Relaxed structures: P3221 SiO2(10-10) on P4/ncc Sr3SiO5(110)

4 cells of SiO2(10-10) on 1 of Sr3SiO5(110), with [1-210] along [1-10]; the film is strained by +0.2% and +0.1% in the plane and −0.1% along its normal. The learned potential PET-MAD placed the film on the substrate, for up to three pairs of terminations. DFT then relaxed up to 6 Å on each side of the interface, with the rest of the substrate held and the rest of the film rigid, and the same atoms of each slab alone.

The strained slab of P3221 SiO2(10-10) alone (120 O and 60 Si atoms), relaxed in r2SCAN+rVV10:
180
Lattice="9.7616 0 0 0 10.7872 0 0 0 34.56" pbc="T T F"
O 7.879 3.516 7.106
O 7.864 8.882 7.082
O 3.439 3.746 7.603
O 3.396 9.13 7.554
Si 7.365 2.571 8.162
Si 7.357 7.952 8.154
Si 2.669 2.675 8.337
Si 2.649 8.064 8.32
O 3.114 1.162 8.611
O 7.99 1.157 8.597
O 7.985 6.544 8.6
O 3.112 6.559 8.611
O 6.196 2.9 9.234
O 1.333 2.955 9.209
O 1.324 8.342 9.209
O 6.194 8.293 9.229
O 0.236 5.311 9.773
O 5.132 5.297 9.79
O 0.237 10.704 9.772
O 5.13 10.684 9.787
Si 3.662 0.509 9.985
Si 8.528 0.53 9.983
Si 3.663 5.907 9.985
Si 8.526 5.922 9.986
Si 6.098 4.12 10.302
Si 1.209 4.152 10.309
Si 1.207 9.542 10.306
Si 6.1 9.511 10.3
O 7.574 4.734 10.523
O 7.574 10.128 10.516
O 2.679 4.766 10.567
O 2.679 10.152 10.561
O 3.711 1.728 11.066
O 8.572 1.721 11.083
O 3.712 7.127 11.065
O 8.572 7.115 11.083
O 0.671 3.513 11.686
O 5.568 3.512 11.698
O 0.671 8.908 11.686
O 5.573 8.905 11.699
Si 4.632 2.318 12.255
Si 9.507 2.317 12.254
Si 4.633 7.713 12.254
Si 9.507 7.711 12.254
O 0.682 1.127 12.824
O 5.56 1.123 12.825
O 0.682 6.521 12.824
O 5.56 6.517 12.825
O 3.698 2.928 13.421
O 8.578 2.928 13.421
O 3.698 8.321 13.421
O 8.578 8.321 13.421
O 2.706 5.308 13.992
O 7.587 5.308 13.992
O 2.706 10.702 13.992
O 7.587 10.702 13.992
Si 1.229 0.521 14.216
Si 6.11 0.521 14.216
Si 1.229 5.914 14.216
Si 6.11 5.914 14.216
Si 3.669 4.119 14.515
Si 8.55 4.119 14.515
Si 3.669 9.512 14.515
Si 8.55 9.512 14.515
O 0.266 4.725 14.74
O 5.147 4.725 14.74
O 0.266 10.119 14.74
O 5.147 10.119 14.74
O 1.258 1.713 15.308
O 6.139 1.713 15.308
O 1.258 7.107 15.308
O 6.139 7.107 15.308
O 3.126 3.509 15.905
O 8.007 3.509 15.905
O 3.126 8.902 15.905
O 8.007 8.902 15.905
Si 2.191 2.319 16.475
Si 7.071 2.319 16.475
Si 2.191 7.713 16.475
Si 7.071 7.713 16.475
O 3.126 1.13 17.044
O 8.007 1.13 17.044
O 3.126 6.523 17.044
O 8.007 6.523 17.044
O 1.257 2.928 17.639
O 6.138 2.928 17.639
O 1.257 8.321 17.639
O 6.138 8.321 17.639
O 0.266 5.308 18.21
O 5.146 5.308 18.21
O 0.266 10.702 18.21
O 5.146 10.702 18.21
Si 3.67 0.521 18.434
Si 8.55 0.521 18.434
Si 3.67 5.914 18.434
Si 8.55 5.914 18.434
Si 1.229 4.119 18.733
Si 6.11 4.119 18.733
Si 1.229 9.512 18.733
Si 6.11 9.512 18.733
O 2.706 4.725 18.958
O 7.587 4.725 18.958
O 2.706 10.119 18.958
O 7.587 10.119 18.958
O 3.698 1.713 19.526
O 8.579 1.713 19.526
O 3.698 7.107 19.526
O 8.579 7.107 19.526
O 0.686 3.509 20.123
O 5.567 3.509 20.123
O 0.686 8.902 20.123
O 5.567 8.902 20.123
Si 4.631 2.319 20.692
Si 9.512 2.319 20.692
Si 4.631 7.713 20.692
Si 9.512 7.713 20.692
O 0.686 1.13 21.262
O 5.567 1.13 21.262
O 0.686 6.523 21.262
O 5.567 6.523 21.262
O 3.698 2.928 21.857
O 8.578 2.928 21.857
O 3.698 8.321 21.857
O 8.578 8.321 21.857
O 2.706 5.308 22.428
O 7.587 5.308 22.428
O 2.706 10.702 22.428
O 7.587 10.702 22.428
Si 1.229 0.521 22.652
Si 6.11 0.521 22.652
Si 1.229 5.914 22.652
Si 6.11 5.914 22.652
Si 3.672 4.111 22.952
Si 8.553 4.111 22.952
Si 3.672 9.505 22.952
Si 8.553 9.505 22.952
O 0.262 4.736 23.196
O 5.143 4.736 23.196
O 0.262 10.13 23.196
O 5.143 10.13 23.196
O 1.231 1.745 23.72
O 6.112 1.745 23.72
O 1.231 7.138 23.72
O 6.112 7.138 23.72
O 3.175 3.44 24.33
O 8.056 3.44 24.33
O 3.175 8.833 24.33
O 8.056 8.833 24.33
Si 2.167 2.321 24.905
Si 7.048 2.321 24.905
Si 2.167 7.714 24.905
Si 7.048 7.714 24.905
O 2.836 1.044 25.599
O 7.716 1.044 25.599
O 2.836 6.438 25.599
O 7.716 6.438 25.599
O 1.244 3.109 26.002
O 6.125 3.109 26.002
O 1.244 8.502 26.002
O 6.125 8.502 26.002
Si 0.956 4.327 26.943
Si 5.837 4.327 26.943
O 4.392 4.872 26.853
O 9.273 4.872 26.853
Si 0.956 9.72 26.943
Si 5.837 9.72 26.943
O 4.392 10.266 26.853
O 9.273 10.266 26.853
Si 3.334 0.734 27.163
Si 8.215 0.734 27.163
Si 3.334 6.127 27.163
Si 8.215 6.127 27.163
O 2.043 5.154 27.707
O 6.924 5.154 27.707
O 2.043 10.548 27.707
O 6.924 10.548 27.707
O 3.824 1.945 27.959
O 8.704 1.945 27.959
O 3.824 7.338 27.959
O 8.704 7.338 27.959

The interface (200 O, 76 Si and 48 Sr atoms), relaxed in r2SCAN+rVV10:
324
Lattice="9.7616 0 0 0 10.7872 0 0 0 56" pbc="T T F"
O 6.823 2.917 7.612
O 7.824 8.396 7.602
Sr 7.28 5.255 7.788
Sr 7.367 10.729 7.781
Sr 4.749 2.405 8.112
Sr 0.114 7.836 8.111
O 9.662 4.803 8.434
O 4.971 10.264 8.414
O 9.488 0.909 8.63
O 5.175 6.287 8.615
O 3.806 4.108 9.643
O 1.08 9.508 9.657
Sr 6.672 8.075 9.816
Si 4.853 0.073 9.911
Sr 7.974 2.668 9.852
Si 4.896 5.316 9.881
Si 0.02 5.46 9.904
Si 9.753 10.717 9.893
O 6.092 1.139 10.045
Sr 1.767 2.731 9.99
O 8.55 6.54 9.998
Sr 3.108 8.113 9.991
O 3.524 0.998 10.15
O 1.353 6.383 10.131
O 6.298 4.517 10.232
O 8.35 9.922 10.241
O 9.683 4.288 11.037
O 4.945 9.66 11.014
O 0.391 0.925 11.141
O 4.489 6.309 11.128
Sr 4.915 2.737 11.704
Sr 9.722 8.127 11.702
O 2.43 2.983 12.33
Sr 7.368 5.364 12.332
O 2.448 8.368 12.329
Sr 7.269 10.756 12.332
Sr 2.449 0.073 12.356
O 7.398 2.451 12.375
Sr 2.429 5.469 12.355
O 7.244 7.842 12.367
Sr 0 2.697 12.967
Sr 4.881 8.09 12.967
O 4.632 0.995 13.503
O 5.129 4.399 13.503
O 0.248 6.388 13.503
O 9.513 9.792 13.503
O 1.274 0.995 14.528
O 8.488 4.399 14.528
O 3.607 6.388 14.528
O 6.154 9.792 14.528
Si 0 0 14.776
Si 4.881 0 14.776
Sr 3.071 2.697 14.776
Sr 6.69 2.697 14.776
Si 0 5.394 14.776
Si 4.881 5.394 14.776
Sr 1.81 8.09 14.776
Sr 7.952 8.09 14.776
O 8.488 0.995 15.025
O 1.274 4.399 15.025
O 6.154 6.388 15.025
O 3.607 9.792 15.025
O 5.129 0.995 16.05
O 4.632 4.399 16.05
O 9.513 6.388 16.05
O 0.248 9.792 16.05
Sr 0 2.697 16.586
Sr 4.881 8.09 16.586
Sr 7.321 0.075 17.217
O 2.44 2.415 17.217
O 7.321 2.979 17.217
Sr 2.44 5.318 17.217
Sr 7.321 5.469 17.217
O 2.44 7.809 17.217
O 7.321 8.372 17.217
Sr 2.44 10.712 17.217
Sr 4.881 2.697 17.848
Sr 0 8.09 17.848
O 9.513 0.995 18.384
O 0.248 4.399 18.384
O 5.129 6.388 18.384
O 4.632 9.792 18.384
O 6.154 0.995 19.409
O 3.607 4.399 19.409
O 8.488 6.388 19.409
O 1.274 9.792 19.409
Si 0 0 19.657
Si 4.881 0 19.657
Sr 1.81 2.697 19.657
Sr 7.952 2.697 19.657
Si 0 5.394 19.657
Si 4.881 5.394 19.657
Sr 3.071 8.09 19.657
Sr 6.69 8.09 19.657
O 3.607 0.995 19.906
O 6.154 4.399 19.906
O 1.274 6.388 19.906
O 8.488 9.792 19.906
O 0.248 0.995 20.931
O 9.513 4.399 20.931
O 4.632 6.388 20.931
O 5.129 9.792 20.931
Sr 9.734 8.088 21.415
Sr 4.894 2.694 21.467
Sr 2.458 0.079 22.071
O 7.284 2.472 22.132
O 2.479 2.946 22.087
Sr 2.425 5.439 22.077
O 7.355 7.859 22.119
O 2.403 8.361 22.065
Sr 7.325 10.722 22.147
Sr 7.314 5.334 22.19
Sr 0.013 2.699 22.701
Sr 4.89 8.091 22.697
O 4.715 0.916 23.245
O 0.155 6.325 23.182
O 9.585 9.806 23.215
O 5.036 4.318 23.406
O 1.374 1.02 24.328
O 3.527 6.455 24.283
O 8.511 4.362 24.401
Sr 1.704 8.122 24.403
O 6.145 9.722 24.385
Si 0.04 0.05 24.474
O 8.588 1.136 24.537
Si 0.033 5.376 24.507
Sr 6.635 2.601 24.601
Sr 3.215 2.709 24.555
Si 4.82 5.455 24.569
O 6.08 6.505 24.552
Sr 8.06 8.093 24.609
Si 4.851 10.721 24.554
O 1.293 4.313 24.66
O 3.607 9.634 24.692
O 0.281 9.866 25.738
O 4.792 0.916 25.827
O 0.124 6.412 25.75
O 4.496 4.697 25.958
Sr 9.731 2.77 26.126
Sr 4.976 8.049 26.097
Sr 2.366 10.72 26.726
Sr 2.249 5.462 26.762
O 2.386 2.396 26.953
O 7.491 2.615 27.068
O 7.225 8.203 27.105
O 2.89 7.879 27.231
O 0.859 3.924 28.315
Si 1.956 2.783 28.448
Si 7.179 2.383 28.541
Si 7.382 7.768 28.559
Si 2.131 8.195 28.621
O 1.272 9.502 28.614
O 1.376 6.75 29.015
O 6.227 1.236 29.061
O 1.396 1.347 29.054
O 6.407 6.637 29.107
O 3.197 3.219 29.465
O 7.854 3.227 29.684
O 8.221 8.497 29.668
O 3.268 8.383 29.845
O 4.238 0.025 30.234
O 4.323 5.458 30.168
O 9.109 0.157 30.268
O 9.114 5.522 30.255
Si 0.891 0.671 30.416
Si 0.87 6.1 30.398
Si 5.699 0.624 30.486
Si 5.738 6.115 30.518
Si 3.294 4.292 30.661
Si 8.152 4.363 30.819
Si 3.244 9.655 30.833
Si 8.221 9.709 30.773
O 6.696 10.218 30.919
O 1.867 4.97 30.988
O 1.832 10.363 31.143
O 6.712 5.005 31.16
O 0.831 1.907 31.497
O 0.82 7.294 31.509
O 5.652 7.384 31.494
O 5.741 1.823 31.559
O 3.875 3.638 32.026
O 8.73 3.665 32.136
O 8.724 9.078 32.156
O 3.818 9.152 32.264
Si 4.79 2.486 32.691
Si 9.688 2.475 32.687
Si 4.748 7.922 32.722
Si 9.677 7.879 32.696
O 3.85 1.312 33.272
O 8.744 1.292 33.267
O 3.865 6.681 33.264
O 8.738 6.688 33.265
O 0.848 3.094 33.862
O 5.728 3.094 33.862
O 0.848 8.487 33.862
O 5.728 8.487 33.862
O 1.839 0.08 34.433
O 6.72 0.08 34.433
O 1.839 5.474 34.433
O 6.72 5.474 34.433
Si 3.316 0.687 34.657
Si 8.197 0.687 34.657
Si 3.316 6.08 34.657
Si 8.197 6.08 34.657
Si 0.876 4.285 34.956
Si 5.757 4.285 34.956
Si 0.876 9.678 34.956
Si 5.757 9.678 34.956
O 4.279 4.891 35.18
O 9.16 4.891 35.18
O 4.279 10.285 35.18
O 9.16 10.285 35.18
O 3.287 1.879 35.749
O 8.168 1.879 35.749
O 3.287 7.273 35.749
O 8.168 7.273 35.749
O 1.419 3.675 36.346
O 6.3 3.675 36.346
O 1.419 9.068 36.346
O 6.3 9.068 36.346
Si 2.354 2.485 36.915
Si 7.235 2.485 36.915
Si 2.354 7.879 36.915
Si 7.235 7.879 36.915
O 1.419 1.296 37.485
O 6.299 1.296 37.485
O 1.419 6.689 37.485
O 6.299 6.689 37.485
O 3.288 3.094 38.08
O 8.169 3.094 38.08
O 3.288 8.487 38.08
O 8.169 8.487 38.08
O 4.279 0.08 38.651
O 9.16 0.08 38.651
O 4.279 5.474 38.651
O 9.16 5.474 38.651
Si 0.875 0.687 38.875
Si 5.756 0.687 38.875
Si 0.875 6.08 38.875
Si 5.756 6.08 38.875
Si 3.316 4.285 39.174
Si 8.197 4.285 39.174
Si 3.316 9.678 39.174
Si 8.197 9.678 39.174
O 1.839 4.891 39.398
O 6.72 4.891 39.398
O 1.839 10.285 39.398
O 6.72 10.285 39.398
O 0.847 1.879 39.967
O 5.728 1.879 39.967
O 0.847 7.273 39.967
O 5.728 7.273 39.967
O 3.859 3.675 40.564
O 8.74 3.675 40.564
O 3.859 9.068 40.564
O 8.74 9.068 40.564
Si 4.795 2.485 41.133
Si 9.676 2.485 41.133
Si 4.795 7.879 41.133
Si 9.676 7.879 41.133
O 3.859 1.296 41.703
O 8.74 1.296 41.703
O 3.859 6.689 41.703
O 8.74 6.689 41.703
O 0.848 3.094 42.298
O 5.728 3.094 42.298
O 0.848 8.487 42.298
O 5.728 8.487 42.298
O 1.839 0.08 42.868
O 6.72 0.08 42.868
O 1.839 5.474 42.868
O 6.72 5.474 42.868
Si 3.316 0.687 43.093
Si 8.197 0.687 43.093
Si 3.316 6.08 43.093
Si 8.197 6.08 43.093
Si 0.873 4.277 43.393
Si 5.754 4.277 43.393
Si 0.873 9.67 43.393
Si 5.754 9.67 43.393
O 4.283 4.902 43.636
O 9.164 4.902 43.636
O 4.283 10.295 43.636
O 9.164 10.295 43.636
O 3.314 1.911 44.161
O 8.195 1.911 44.161
O 3.314 7.304 44.161
O 8.195 7.304 44.161
O 1.37 3.606 44.771
O 6.25 3.606 44.771
O 1.37 8.999 44.771
O 6.25 8.999 44.771
Si 2.378 2.487 45.346
Si 7.258 2.487 45.346
Si 2.378 7.88 45.346
Si 7.258 7.88 45.346
O 1.71 1.21 46.04
O 6.59 1.21 46.04
O 1.71 6.604 46.04
O 6.59 6.604 46.04
O 3.301 3.275 46.442
O 8.181 3.275 46.442
O 3.301 8.668 46.442
O 8.181 8.668 46.442
O 0.153 5.038 47.294
O 5.034 5.038 47.294
O 0.153 10.432 47.294
O 5.034 10.432 47.294
Si 3.589 4.492 47.384
Si 8.47 4.492 47.384
Si 3.589 9.886 47.384
Si 8.47 9.886 47.384
Si 1.211 0.9 47.603
Si 6.092 0.9 47.603
Si 1.211 6.293 47.603
Si 6.092 6.293 47.603
O 2.502 5.32 48.148
O 7.383 5.32 48.148
O 2.502 10.713 48.148
O 7.383 10.713 48.148
O 0.721 2.111 48.399
O 5.602 2.111 48.399
O 0.721 7.504 48.399
O 5.602 7.504 48.399
